Relaxed crystal structures

InTaS2 (P63/mmc), relaxed in r2SCAN+rVV10:
{"group": "P6_3/mmc", "cell": {"a": 3.32, "c": 16.822}, "sites": [["In", "2a", 0, 0, 0], ["Ta", "2b", 0, 0, 0.25], ["S", "4f", "1/3", "2/3", 0.1572]]}

InTaS2 (P-6m2), relaxed in r2SCAN+rVV10:
{"group": "P-6m2", "cell": {"a": 3.296, "c": 8.497}, "sites": [["Ta", "1a", 0, 0, 0], ["S", "2h", "1/3", "2/3", 0.1851], ["In", "1f", "2/3", "1/3", 0.5]]}

InTaS2 (P-6m2), relaxed in r2SCAN+rVV10:
{"group": "P-6m2", "cell": {"a": 3.292, "c": 8.733}, "sites": [["Ta", "1a", 0, 0, 0], ["S", "2h", "1/3", "2/3", 0.1787], ["In", "1d", "1/3", "2/3", 0.5]]}

InTaS2 (P21/m), relaxed in r2SCAN+rVV10:
{"group": "P2_1/m", "cell": {"a": 5.891, "b": 3.29, "c": 8.916, "beta": 102.21}, "sites": [["Ta", "2e", 0.7884, 0.25, 0.9972], ["S", "2e", 0.1475, 0.25, 0.1936], ["S", "2e", 0.3703, 0.25, 0.8428], ["In", "2e", 0.2525, 0.25, 0.5177]]}

InTaS2 (P-6m2), relaxed in PBE:
{"group": "P-6m2", "cell": {"a": 3.33, "c": 8.954}, "sites": [["Ta", "1a", 0, 0, 0], ["S", "2h", "1/3", "2/3", 0.1745], ["In", "1d", "1/3", "2/3", 0.5]]}

InTaS2 (P63/mmc), relaxed in r2SCAN+rVV10:
{"group": "P6_3/mmc", "cell": {"a": 3.293, "c": 17.529}, "sites": [["In", "2a", 0, 0, 0], ["Ta", "2c", "1/3", "2/3", 0.25], ["S", "4e", 0, 0, 0.161]]}

InTaS2 (P3m1), relaxed in r2SCAN+rVV10:
{"group": "P3m1", "cell": {"a": 6.614, "c": 10.501}, "sites": [["Ta", "3d", 0.8268, 0.1732, 0], ["Ta", "1b", "1/3", "2/3", -0.0028], ["S", "3d", 0.1668, 0.8332, 0.1447], ["S", "1c", "2/3", "1/3", 0.1554], ["S", "3d", 0.1647, 0.8353, 0.8527], ["S", "1c", "2/3", "1/3", 0.8452], ["In", "3d", 0.1643, 0.8357, 0.4008], ["In", "1a", 0, 0, 0.6561]]}

InTaS2 (R3m), relaxed in r2SCAN+rVV10:
{"group": "R3m", "cell": {"a": 3.305, "c": 26.186}, "sites": [["Ta", "3a", 0, 0, 0], ["S", "3a", 0, 0, 0.3929], ["S", "3a", 0, 0, 0.2739], ["In", "3a", 0, 0, 0.1671]]}

InTaS2 (P-3m1), relaxed in r2SCAN+rVV10:
{"group": "P-3m1", "cell": {"a": 3.314, "c": 17.42}, "sites": [["In", "2d", "1/3", "2/3", 0.0847], ["S", "2d", "1/3", "2/3", 0.2392], ["Ta", "2c", 0, 0, 0.3289], ["S", "2d", "1/3", "2/3", 0.417]]}
